Relaxed structures from a DFT study of the Σ11 (113) twin boundary in B20 CoSi

They can include metastable forms and reference structures, such as a clean host or a free molecule. Learned potentials proposed many of the starting structures, and made any amorphous part.

One form of the boundary (80 Co and 80 Si atoms), relaxed in r2SCAN:
160
Lattice="6.1976 0 0 3.0988 10.2776 0 0 0 26.9071" pbc="T T T"
Co 5.964 10.011 0.395
Si 4.414 8.181 0.489
Si 0.737 0.524 0.813
Si 3.447 5.667 0.81
Co 1.967 3.895 0.924
Co 8.418 9.037 0.949
Co 7.513 6.504 1.161
Si 5.965 4.792 1.294
Co 5.968 2.532 1.701
Si 4.417 0.705 1.803
Si 3.838 3.325 2.123
Si 6.542 8.47 2.146
Co 2.229 1.553 2.249
Co 5.06 6.701 2.26
Co 4.414 9.302 2.495
Si 2.863 7.601 2.639
Co 2.871 5.351 3.028
Si 1.331 3.521 3.099
Si 0.347 0.979 3.448
Co 5.328 4.374 3.534
Si 6.931 6.147 3.471
Co 8.155 9.502 3.597
Co 4.425 1.827 3.803
Si 2.877 0.106 3.96
Si 4.416 6.316 4.444
Co 5.968 8.144 4.373
Co 2.009 2.035 4.805
Si 3.475 3.809 4.758
Si 3.813 8.951 4.818
Co 2.192 7.183 4.924
Co 7.543 4.645 5.087
Si 5.997 2.949 5.18
Co 5.962 0.724 5.699
Si 7.527 9.092 5.799
Si 3.854 1.427 6.234
Co 5.084 4.795 6.162
Si 6.537 6.522 6.187
Co 5.239 9.961 6.286
Co 4.378 7.427 6.414
Si 2.88 5.676 6.527
Si 1.436 1.74 6.855
Co 3.068 3.411 7.018
Si 5.4 3.223 7.726
Co 7.187 4.958 7.835
Co 8.061 7.471 7.767
Si 5.896 8.335 7.754
Co 7.368 10.089 7.782
Si 3.392 9.225 7.852
Co 6.413 1.228 8.586
Si 1.751 3.054 8.778
Si 2.387 0.396 8.962
Si 2.784 5.581 9.009
Co 4.222 7.367 9.091
Co 3.974 2.18 9.151
Co 4.861 4.728 9.36
Si 6.41 6.403 9.405
Co 6.462 8.662 9.889
Si 4.888 0.218 9.979
Si 5.828 2.765 10.331
Si 8.574 7.902 10.252
Co 3.994 9.674 10.388
Co 7.333 4.531 10.451
Co 1.77 1.884 10.692
Si 3.334 3.617 10.813
Co 3.335 5.894 11.195
Si 4.884 7.717 11.277
Si 5.461 5.086 11.62
Si 5.846 10.207 11.631
Co 7.09 6.856 11.72
Co 4.222 1.702 11.762
Co 7.981 9.373 11.967
Si 6.422 0.807 12.119
Co 6.429 3.073 12.53
Si 1.784 4.91 12.618
Si 2.752 7.42 12.934
Si 2.361 2.273 12.963
Co 3.978 4.048 13.068
Co 4.235 9.184 13.064
Co 4.884 6.581 13.276
Si 6.431 8.288 13.428
Co 3.333 0.267 13.848
Si 4.882 2.097 13.943
Si 5.849 4.61 14.264
Si 8.559 9.753 14.266
Co 0.878 1.24 14.403
Co 7.329 6.383 14.377
Co 1.783 3.774 14.615
Si 3.332 5.486 14.748
Co 3.328 7.745 15.154
Si 4.879 9.573 15.257
Si 2.754 1.808 15.6
Si 5.458 6.952 15.576
Co 4.236 3.576 15.714
Co 7.068 8.725 15.703
Co 4.882 0.976 15.949
Si 6.433 2.676 16.093
Co 6.426 4.926 16.481
Si 7.966 6.757 16.553
Si 2.365 4.13 16.924
Si 8.949 9.299 16.902
Co 3.968 5.904 16.988
Co 1.141 0.776 17.051
Co 4.871 8.451 17.257
Si 6.419 10.172 17.414
Co 3.329 2.133 17.827
Si 4.881 3.962 17.897
Si 5.821 6.469 18.212
Si 5.483 1.327 18.272
Co 7.287 8.243 18.258
Co 7.105 3.094 18.377
Co 1.754 5.633 18.541
Si 3.3 7.328 18.633
Co 3.334 9.554 19.152
Si 1.769 1.186 19.253
Si 2.759 3.756 19.64
Co 4.213 5.483 19.615
Co 4.057 0.316 19.74
Si 5.442 8.85 19.687
Co 4.919 2.85 19.868
Si 6.417 4.602 19.98
Si 7.861 8.538 20.309
Co 6.228 6.867 20.471
Co 1.928 0.188 21.236
Si 3.401 1.942 21.207
Co 1.236 2.807 21.22
Si 3.896 7.055 21.18
Si 5.904 1.052 21.306
Co 2.109 5.32 21.288
Co 2.883 9.05 22.04
Si 7.545 7.223 22.232
Si 6.91 9.882 22.416
Co 5.074 2.911 22.544
Si 6.512 4.696 22.462
Co 5.323 8.098 22.605
Co 4.436 5.55 22.813
Si 2.887 3.875 22.858
Co 2.835 1.616 23.342
Si 4.409 10.059 23.433
Si 0.723 2.375 23.705
Co 5.302 0.604 23.842
Si 3.468 7.513 23.785
Co 1.963 5.747 23.905
Co 7.527 8.393 24.145
Si 5.963 6.66 24.266
Co 5.961 4.384 24.649
Si 4.413 2.561 24.73
Si 3.45 0.07 25.084
Si 3.836 5.191 25.074
Co 2.207 3.422 25.173
Co 5.074 8.576 25.216
Co 1.316 0.904 25.42
Si 2.874 9.471 25.572
Co 2.867 7.205 25.984
Si 7.512 5.368 26.072
Si 6.544 2.857 26.388
Si 6.936 8.005 26.417
Co 5.061 1.093 26.518
Co 5.319 6.229 26.521
Co 4.412 3.697 26.73
Si 2.865 1.99 26.881

One form of the boundary (78 Co and 78 Si atoms), relaxed in r2SCAN:
156
Lattice="6.1976 0 0 3.0988 10.2776 0 0 0 26.4628" pbc="T T T"
Co 5.887 10.062 0.377
Si 4.342 8.239 0.462
Si 0.658 0.581 0.82
Si 3.372 5.722 0.783
Co 1.894 3.95 0.91
Co 8.338 9.092 0.927
Co 7.44 6.561 1.13
Si 5.894 4.843 1.276
Co 5.896 2.587 1.701
Si 4.339 0.763 1.805
Si 3.761 3.377 2.127
Si 6.462 8.533 2.114
Co 4.99 6.758 2.216
Co 2.144 1.603 2.257
Co 4.333 9.362 2.486
Si 2.791 7.657 2.606
Co 2.804 5.397 2.993
Si 1.273 3.544 3.092
Si 6.865 6.194 3.415
Si 6.476 1.045 3.519
Co 5.247 4.424 3.534
Co 8.087 9.575 3.578
Co 4.345 1.881 3.798
Si 2.781 0.183 3.983
Co 5.897 8.21 4.321
Si 4.356 6.359 4.374
Si 3.392 3.811 4.82
Si 3.746 9.029 4.806
Co 1.937 2.053 4.904
Co 8.335 7.229 4.863
Co 7.483 4.686 5.024
Si 5.952 2.978 5.136
Si 7.452 9.144 5.7
Co 5.823 0.849 5.854
Si 6.499 6.536 6.089
Co 5.016 4.832 6.166
Co 4.337 7.434 6.32
Si 2.863 5.629 6.402
Co 5.107 10.046 6.351
Si 3.575 1.56 6.451
Si 5.646 3.105 7.506
Co 7.264 4.883 7.632
Si 5.882 8.325 7.624
Co 8.037 7.435 7.654
Si 3.394 9.157 7.725
Co 7.399 10.052 7.665
Co 6.517 1.117 8.275
Si 1.88 2.9 8.285
Si 2.404 0.369 8.712
Co 4.028 2.122 8.77
Si 2.848 5.498 8.818
Co 4.264 7.286 8.937
Co 4.934 4.65 9.065
Si 6.468 6.344 9.22
Co 6.536 8.617 9.703
Si 4.997 0.194 9.776
Si 5.912 2.692 10.051
Si 2.439 7.844 10.068
Co 7.397 4.447 10.199
Co 4.068 9.623 10.193
Co 1.839 1.843 10.396
Si 3.398 3.55 10.503
Co 3.419 5.815 10.98
Si 4.957 7.662 11.079
Si 5.536 5.019 11.376
Si 5.926 10.171 11.397
Co 4.309 1.667 11.485
Co 7.157 6.795 11.51
Co 8.063 9.329 11.754
Si 0.313 0.759 11.89
Co 6.503 3.012 12.274
Si 1.857 4.842 12.369
Si 2.438 2.219 12.698
Si 2.826 7.362 12.718
Co 4.052 3.989 12.817
Co 4.309 9.132 12.846
Co 4.958 6.521 13.055
Si 6.505 8.236 13.21
Co 3.41 0.216 13.609
Si 4.955 2.039 13.693
Si 5.924 4.555 14.015
Co 7.403 6.328 14.142
Si 8.638 9.696 14.051
Co 0.958 1.186 14.159
Co 1.856 3.717 14.362
Si 3.403 5.435 14.507
Co 3.401 7.69 14.933
Si 4.958 9.515 15.037
Si 2.834 1.745 15.346
Co 4.307 3.52 15.447
Si 5.536 6.901 15.359
Co 7.153 8.674 15.489
Co 4.963 0.915 15.717
Si 6.505 2.62 15.837
Co 6.493 4.88 16.224
Si 8.023 6.733 16.324
Si 2.432 4.084 16.646
Co 1.209 0.702 16.81
Co 4.05 5.853 16.765
Si 2.82 9.232 16.751
Co 4.951 8.397 17.029
Si 6.515 10.094 17.214
Co 3.4 2.068 17.553
Si 4.94 3.918 17.606
Si 5.55 1.248 18.037
Co 0.961 3.049 18.095
Si 5.904 6.466 18.052
Co 7.36 8.224 18.135
Co 1.813 5.592 18.256
Si 3.344 7.299 18.367
Si 1.845 1.133 18.931
Co 3.473 9.428 19.085
Si 2.798 3.742 19.321
Co 4.28 5.446 19.398
Co 4.189 0.231 19.582
Co 4.959 2.844 19.552
Si 6.434 4.649 19.634
Si 5.721 8.717 19.682
Si 3.651 7.172 20.738
Co 1.897 0.226 20.897
Si 3.415 1.953 20.855
Co 1.259 2.843 20.885
Co 2.032 5.394 20.863
Si 5.902 1.12 20.957
Si 7.417 7.378 21.517
Co 2.779 9.161 21.506
Si 6.893 9.909 21.943
Si 6.448 4.78 22.05
Co 5.268 8.156 22.001
Co 5.032 2.991 22.168
Co 4.362 5.627 22.296
Si 2.828 3.934 22.451
Co 2.76 1.66 22.934
Si 4.3 10.084 23.007
Si 6.858 2.433 23.299
Si 3.384 7.585 23.282
Co 5.229 0.655 23.425
Co 1.9 5.83 23.43
Co 7.457 8.434 23.627
Si 5.899 6.728 23.734
Co 5.878 4.463 24.211
Si 4.339 2.615 24.311
Si 3.371 0.106 24.628
Si 3.761 5.259 24.607
Co 2.139 3.483 24.741
Co 4.988 8.611 24.716
Co 1.234 0.949 24.986
Si 8.984 9.519 25.121
Co 2.794 7.266 25.505
Si 7.439 5.436 25.6
Si 6.47 2.916 25.949
Si 6.858 8.058 25.93
Co 5.244 6.288 26.048
Co 4.988 1.146 26.077
Co 4.338 3.757 26.286
Si 2.791 2.042 26.441

One form of the boundary (78 Co and 78 Si atoms), relaxed in r2SCAN:
156
Lattice="6.1976 0 0 3.0988 10.2776 0 0 0 26.4071" pbc="T T T"
Si 2.801 2.03 -0.002
Co 5.898 10.056 0.392
Si 4.354 8.235 0.467
Si 0.669 0.574 0.835
Si 3.384 5.716 0.793
Co 1.906 3.938 0.929
Co 8.347 9.085 0.935
Co 7.452 6.555 1.144
Si 5.906 4.835 1.286
Co 5.903 2.571 1.726
Si 4.344 0.754 1.829
Si 3.77 3.362 2.143
Si 6.473 8.528 2.122
Co 5 6.753 2.221
Co 2.147 1.602 2.305
Co 4.346 9.358 2.498
Si 2.803 7.651 2.609
Co 2.815 5.386 3
Si 1.278 3.544 3.105
Si 6.875 6.186 3.42
Si 6.484 1.036 3.526
Co 5.267 4.416 3.536
Co 8.092 9.564 3.584
Co 4.343 1.873 3.847
Si 2.778 0.185 4.025
Co 5.908 8.199 4.326
Si 4.369 6.355 4.375
Si 3.411 3.836 4.798
Si 3.758 9.008 4.801
Co 8.347 7.208 4.864
Co 7.497 4.672 5.032
Co 1.951 2.086 5.072
Si 5.941 2.976 5.157
Si 7.47 9.102 5.707
Co 5.875 0.798 5.809
Si 6.506 6.521 6.099
Co 5.016 4.826 6.163
Co 4.346 7.425 6.322
Co 5.119 10.039 6.345
Si 3.732 1.487 6.37
Si 2.878 5.631 6.42
Si 1.897 2.696 7.534
Si 5.615 3.144 7.552
Co 7.275 4.848 7.609
Si 5.879 8.318 7.632
Co 8.033 7.416 7.654
Si 3.397 9.139 7.733
Co 7.409 10.026 7.66
Co 6.529 1.109 8.227
Si 2.415 0.388 8.713
Co 4.006 2.112 8.737
Si 2.818 5.456 8.832
Co 4.251 7.271 8.934
Co 4.925 4.663 9.069
Si 6.471 6.336 9.214
Co 6.531 8.614 9.703
Si 4.996 0.202 9.763
Si 5.925 2.696 10.019
Si 2.43 7.84 10.063
Co 7.37 4.472 10.228
Co 4.063 9.626 10.167
Co 1.83 1.848 10.372
Si 3.357 3.542 10.46
Co 3.41 5.82 10.981
Si 4.948 7.667 11.071
Si 5.517 5.023 11.372
Si 5.916 10.184 11.38
Co 4.303 1.675 11.457
Co 7.147 6.812 11.513
Co 8.056 9.336 11.744
Si 0.311 0.767 11.863
Co 6.492 3.014 12.26
Si 1.846 4.851 12.362
Si 2.428 2.225 12.67
Si 2.817 7.373 12.71
Co 4.037 3.995 12.803
Co 4.301 9.141 12.836
Co 4.945 6.532 13.051
Si 6.495 8.248 13.201
Co 3.399 0.221 13.596
Si 4.943 2.042 13.67
Si 5.912 4.562 13.996
Si 8.628 9.704 14.039
Co 0.949 1.193 14.139
Co 7.391 6.339 14.133
Co 1.845 3.723 14.348
Si 3.39 5.442 14.489
Co 3.394 7.706 14.929
Si 4.952 9.523 15.032
Si 2.823 1.75 15.326
Si 5.526 6.916 15.347
Co 4.296 3.524 15.425
Co 7.15 8.676 15.508
Co 4.951 0.92 15.702
Si 6.494 2.627 15.812
Co 6.482 4.891 16.203
Si 8.018 6.734 16.309
Si 2.422 4.092 16.623
Co 4.03 5.861 16.739
Si 2.813 9.241 16.729
Co 1.205 0.714 16.788
Co 4.953 8.405 17.05
Si 6.518 10.093 17.228
Co 3.388 2.079 17.529
Si 4.928 3.922 17.579
Si 5.539 1.27 18.004
Si 5.885 6.442 18.002
Co 0.949 3.07 18.067
Co 1.8 5.606 18.236
Co 7.345 8.192 18.275
Si 3.355 7.302 18.361
Si 1.826 1.175 18.91
Co 3.422 9.48 19.012
Si 2.79 3.756 19.302
Co 4.281 5.451 19.367
Co 4.178 0.238 19.548
Co 4.95 2.853 19.526
Si 6.419 4.647 19.623
Si 5.564 8.791 19.574
Si 7.399 7.582 20.738
Si 3.418 1.959 20.835
Co 2.022 5.43 20.812
Si 3.682 7.134 20.756
Co 1.888 0.252 20.864
Si 5.9 1.138 20.936
Co 1.263 2.862 20.858
Co 2.767 9.168 21.43
Co 5.29 8.165 21.941
Si 6.882 9.889 21.916
Si 6.478 4.821 22.035
Co 5.045 3.007 22.137
Co 4.371 5.614 22.273
Si 2.826 3.942 22.417
Co 2.766 1.663 22.907
Si 4.301 10.075 22.966
Si 3.371 7.582 23.223
Si 6.867 2.437 23.266
Co 5.234 0.652 23.371
Co 1.927 5.806 23.431
Co 7.466 8.429 23.576
Si 5.939 6.736 23.664
Co 5.887 4.458 24.184
Si 4.348 2.611 24.275
Si 3.38 0.094 24.583
Si 3.78 5.254 24.576
Co 2.149 3.465 24.717
Co 4.993 8.602 24.661
Co 1.24 0.942 24.948
Si 8.986 9.51 25.067
Co 2.804 7.263 25.463
Si 7.451 5.427 25.566
Si 6.479 2.905 25.914
Si 6.869 8.053 25.874
Co 4.995 1.136 26.039
Co 5.26 6.283 26.007
Co 4.351 3.746 26.254

The cleaved cell (80 Co and 80 Si atoms, net moment 12.3 μB), relaxed in r2SCAN:
160
Lattice="6.1976 0 0 3.0988 10.2776 0 0 0 39.9071" pbc="T T F"
Si 5.875 8.369 6.789
Si 5.605 3.156 6.905
Co 7.076 4.927 6.96
Co 7.372 10.102 7.017
Co 7.956 7.53 7.174
Si 3.332 9.247 7.188
Si 1.851 2.977 7.619
Co 6.406 1.194 7.767
Si 2.338 0.444 7.943
Si 2.827 5.58 7.924
Co 3.98 2.17 8.19
Co 4.242 7.412 8.207
Co 4.878 4.735 8.438
Si 6.388 6.439 8.504
Co 6.424 8.669 9.041
Si 4.871 0.239 9.129
Si 5.849 2.784 9.415
Si 8.556 7.895 9.396
Co 4.027 9.684 9.548
Co 7.319 4.554 9.563
Co 1.793 1.916 9.737
Si 3.318 3.648 9.829
Co 3.313 5.898 10.254
Si 4.87 7.715 10.408
Si 5.444 5.089 10.712
Si 5.862 10.239 10.739
Co 4.207 1.75 10.851
Co 7.1 6.86 10.86
Co 7.983 9.385 11.096
Si 6.431 0.826 11.231
Co 6.423 3.069 11.629
Si 1.79 4.908 11.712
Si 2.36 2.302 12.063
Si 2.756 7.425 12.057
Co 3.979 4.068 12.165
Co 4.227 9.201 12.185
Co 4.878 6.588 12.386
Si 6.423 8.304 12.552
Co 3.334 0.291 12.952
Si 4.876 2.12 13.051
Si 5.845 4.626 13.37
Si 8.559 9.772 13.387
Co 0.881 1.262 13.508
Co 7.326 6.391 13.493
Co 1.776 3.79 13.72
Si 3.327 5.499 13.856
Co 3.331 7.763 14.271
Si 4.879 9.595 14.371
Si 2.752 1.828 14.707
Si 5.457 6.969 14.69
Co 4.234 3.594 14.824
Co 7.064 8.744 14.816
Co 4.88 0.994 15.056
Si 6.428 2.697 15.198
Co 6.422 4.945 15.595
Si 7.965 6.776 15.664
Si 2.362 4.148 16.03
Si 8.947 9.317 16.016
Co 3.961 5.922 16.102
Co 1.139 0.8 16.162
Co 4.868 8.472 16.372
Si 6.416 10.19 16.524
Co 3.324 2.148 16.942
Si 4.877 3.982 17.01
Si 5.816 6.489 17.323
Si 5.48 1.347 17.378
Co 7.291 8.262 17.374
Co 7.104 3.117 17.485
Co 1.751 5.651 17.654
Si 3.3 7.351 17.75
Co 3.331 9.582 18.275
Si 1.764 1.207 18.369
Co 4.204 5.499 18.723
Co 4.051 0.337 18.847
Si 2.754 3.768 18.76
Si 5.441 8.862 18.789
Co 4.914 2.864 18.981
Si 6.412 4.615 19.099
Si 7.861 8.562 19.429
Co 6.235 6.886 19.571
Co 1.921 0.19 20.347
Si 3.395 1.948 20.323
Co 1.227 2.81 20.339
Si 3.903 7.046 20.305
Si 5.899 1.045 20.395
Co 2.109 5.314 20.415
Co 2.887 9.035 21.173
Si 7.548 7.215 21.338
Si 6.906 9.883 21.518
Si 6.51 4.687 21.585
Co 5.072 2.893 21.671
Co 5.329 8.091 21.735
Co 4.435 5.537 21.945
Si 2.883 3.868 21.981
Co 2.841 1.612 22.463
Si 4.418 10.055 22.551
Si 0.73 2.371 22.824
Co 5.296 0.591 22.949
Si 3.477 7.496 22.908
Co 1.962 5.744 23.031
Co 7.533 8.397 23.246
Si 5.968 6.646 23.386
Co 5.964 4.371 23.775
Si 4.414 2.555 23.856
Si 3.452 0.069 24.203
Si 3.838 5.181 24.2
Co 2.211 3.414 24.301
Co 5.095 8.564 24.337
Co 1.318 0.896 24.54
Si 2.881 9.463 24.692
Co 2.872 7.201 25.105
Si 7.515 5.359 25.197
Si 6.547 2.848 25.508
Si 6.943 7.99 25.542
Co 5.07 1.086 25.636
Co 5.324 6.218 25.644
Co 4.414 3.688 25.86
Si 2.869 1.982 26.002
Co 5.966 10.002 26.421
Si 4.417 8.168 26.52
Si 0.742 0.512 26.843
Si 3.449 5.658 26.843
Co 1.968 3.88 26.967
Co 8.421 9.026 26.978
Co 7.521 6.491 27.195
Si 5.972 4.784 27.329
Co 5.978 2.535 27.745
Si 4.427 0.688 27.812
Si 3.843 3.326 28.158
Si 6.54 8.455 28.16
Co 2.239 1.552 28.289
Co 5.062 6.677 28.283
Co 4.404 9.293 28.517
Si 2.868 7.596 28.685
Co 2.873 5.351 29.084
Si 1.329 3.496 29.16
Si 0.37 0.982 29.501
Si 6.94 6.142 29.505
Co 5.345 4.318 29.61
Co 8.167 9.492 29.642
Co 4.437 1.794 29.791
Si 2.869 0.1 29.988
Co 5.983 8.138 30.355
Si 4.424 6.289 30.452
Si 3.486 3.768 30.818
Co 2.005 2.024 30.864
Si 3.784 8.944 30.932
Co 8.344 7.208 31.037
Co 7.525 4.62 31.136
Si 6.023 2.935 31.498
Co 5.979 0.72 31.693
Si 7.47 9.212 31.868
Co 5.052 4.825 32.15
Co 5.358 9.962 32.132
Si 6.52 6.57 32.195
Si 3.857 1.418 32.261
Co 4.478 7.363 32.341
Si 2.962 5.661 32.609
Co 2.785 3.399 32.918
Si 1.453 1.539 33.118

The cleaved cell (44 Co and 44 Si atoms, net moment 10.8 μB), relaxed in r2SCAN:
88
Lattice="6.1976 0 0 -3.0988 10.2776 0 0 0 27.5347" pbc="T T F"
Si -0.997 9.984 6.674
Co 0.901 3.148 6.846
Si 2.374 4.918 6.789
Co 3.704 8.252 6.904
Co 0.022 0.547 7.06
Si 1.547 9.107 7.073
Si -0.07 5.099 7.504
Co 1.573 6.882 7.651
Si 5.152 2.495 7.813
Si -0.557 7.632 7.828
Co 3.737 0.664 8.093
Co 3.998 5.906 8.075
Co 3.1 3.341 8.324
Si 1.59 1.636 8.39
Co -1.545 9.684 8.926
Si 3.106 7.837 9.015
Si 5.619 0.181 9.283
Si 2.128 5.291 9.3
Co 0.658 3.522 9.448
Co 0.853 8.669 9.433
Co -0.012 6.16 9.621
Si 4.661 4.428 9.713
Co 4.662 2.178 10.144
Si 3.108 0.36 10.295
Si 2.533 2.986 10.598
Si -0.983 8.114 10.622
Co 0.879 1.215 10.748
Co 3.771 6.325 10.735
Co 3.093 8.968 10.983
Si 1.548 7.248 11.114
Co 1.554 5.003 11.516
Si -0.01 3.165 11.596
Si 5.222 0.65 11.943
Si -0.58 5.773 11.945
Co 4.001 4.005 12.053
Co 0.65 9.152 12.073
Co 3.1 1.486 12.276
Si -1.546 10.05 12.438
Co -1.552 7.788 12.836
Si 3.105 5.955 12.931
Si 2.133 3.444 13.251
Si 2.517 8.582 13.271
Co 0.653 1.682 13.386
Co 0.901 6.812 13.388
Co 0.004 4.282 13.603
Si 4.65 2.571 13.746
Co 4.643 0.314 14.162
Si -0.005 8.759 14.258
Si 2.521 1.101 14.583
Si -0.971 6.251 14.585
Co 3.748 4.472 14.712
Co -2.198 9.614 14.714
Co 3.103 7.084 14.933
Si 1.557 5.378 15.07
Co 1.559 3.129 15.488
Si 0.005 1.276 15.554
Si -0.576 3.919 15.9
Si 2.119 9.045 15.898
Co 4.015 2.145 16.031
Co 0.642 7.268 16.025
Co -0.016 9.883 16.258
Si -1.554 8.188 16.425
Co -1.546 5.945 16.827
Si 3.108 4.088 16.903
Si 2.148 1.573 17.243
Si 2.52 6.735 17.246
Co 0.925 4.908 17.352
Co -2.452 10.084 17.383
Co 0.017 2.387 17.53
Si 4.648 0.691 17.729
Co 1.561 8.729 18.095
Si 0.004 6.881 18.194
Co 3.785 2.614 18.606
Si -0.934 4.36 18.561
Si -0.637 9.537 18.673
Co -2.274 7.8 18.778
Co 3.105 5.213 18.878
Si 1.604 3.528 19.242
Co 1.56 1.313 19.435
Si 3.05 9.804 19.608
Co 4.037 0.275 19.874
Co 0.632 5.418 19.892
Si 2.099 7.164 19.936
Si -0.562 2.009 20.004
Co 0.057 7.957 20.083
Si -1.458 6.252 20.351
Co 4.563 3.99 20.661
Si 3.232 2.129 20.861
